Relaxed structures: In0.1875Al0.3125Ga0.5As/In0.25Ga0.75As on GaAs(001)

Each layer is strained to the substrate's lattice, and an alloy is one quasirandom cell.

A superlattice of the two layers (Al8As48Ga29In11), relaxed in r2SCAN:
96
Lattice="7.9917 0 0 0 7.9917 0 0 0 35.0389" pbc="T T T"
Al 4.038 0.005 0.799
In 7.957 0.003 0.774
Ga 4.037 3.996 0.792
Al 7.952 3.994 0.771
As 2.004 4.011 2.151
As 5.988 3.997 2.247
As 2.091 7.987 2.262
As 5.906 0.001 2.352
Ga 2.028 2.038 3.606
Al 2.025 5.966 3.643
Ga 5.962 2.031 3.7
Ga 5.959 5.963 3.707
As 0.033 2.084 5.003
As 0.016 5.901 5.035
As 3.959 2.014 5.106
As 3.974 5.987 5.14
In 0.036 0.012 6.544
Ga 3.972 0.021 6.543
Ga 0.029 3.976 6.528
Ga 3.974 3.984 6.538
As 5.988 3.913 7.9
As 5.904 0.097 8.006
As 2.012 3.996 7.996
As 2.1 7.988 8.11
Al 2.025 2.029 9.458
Ga 5.952 2.039 9.457
Al 2.036 5.96 9.468
In 5.959 5.967 9.475
As 7.99 2.091 10.822
As 3.984 2.01 10.937
As 0.106 5.898 10.923
As 3.893 5.995 11.036
In 0.028 0.027 12.399
Al 3.973 0.028 12.408
Al 0.024 3.969 12.381
Ga 3.974 3.977 12.39
As 2.009 3.977 13.839
As 5.984 3.992 13.766
As 5.901 0.003 13.885
As 2.099 0.019 13.962
Ga 5.96 2.036 15.238
Ga 5.956 5.954 15.235
Ga 2.038 2.038 15.329
Al 2.033 5.958 15.293
As 7.959 2.087 16.625
As 7.965 5.894 16.61
As 4.039 2.019 16.75
As 4.026 5.972 16.738
Ga 7.939 3.992 18.131
In 7.941 7.984 18.133
Ga 4.042 3.996 18.183
Ga 4.054 7.99 18.15
As 1.981 3.994 19.471
As 2.092 7.988 19.545
As 5.911 0.005 19.743
As 6.003 3.986 19.669
In 2.005 2.015 21.129
In 2.006 5.971 21.13
Ga 5.981 5.977 21.115
Ga 5.98 2.009 21.155
As 4.102 5.978 22.645
As 7.883 5.991 22.629
As 4.079 2.006 22.678
As 7.904 1.995 22.662
Ga 4.043 4.008 24.059
Ga 7.938 4.009 24.059
Ga 4.044 7.972 24.06
Ga 7.94 7.973 24.059
As 2.006 4.079 25.393
As 1.996 7.901 25.409
As 5.994 -0.001 25.541
As 5.978 3.993 25.527
In 2.016 2.004 26.941
Ga 5.979 2.006 26.943
Ga 2.016 5.979 26.921
Ga 5.983 5.983 26.936
As 7.984 5.912 28.315
As 7.885 2.083 28.412
As 4.014 6.003 28.385
As 4.104 1.982 28.48
Ga 4.042 4.015 29.826
Ga 7.929 4.021 29.856
Ga 4.058 7.968 29.877
In 7.933 7.966 29.888
As 2.005 4 31.144
As 2.1 7.989 31.279
As 5.961 4.023 31.359
As 5.897 7.975 31.493
In 2.035 2.044 32.831
Ga 5.947 2.041 32.837
In 2.036 5.95 32.838
Ga 5.946 5.959 32.872
As 7.893 2.099 34.294
As 7.899 5.894 34.305
As 4.087 2.009 34.421
As 4.081 5.988 34.435
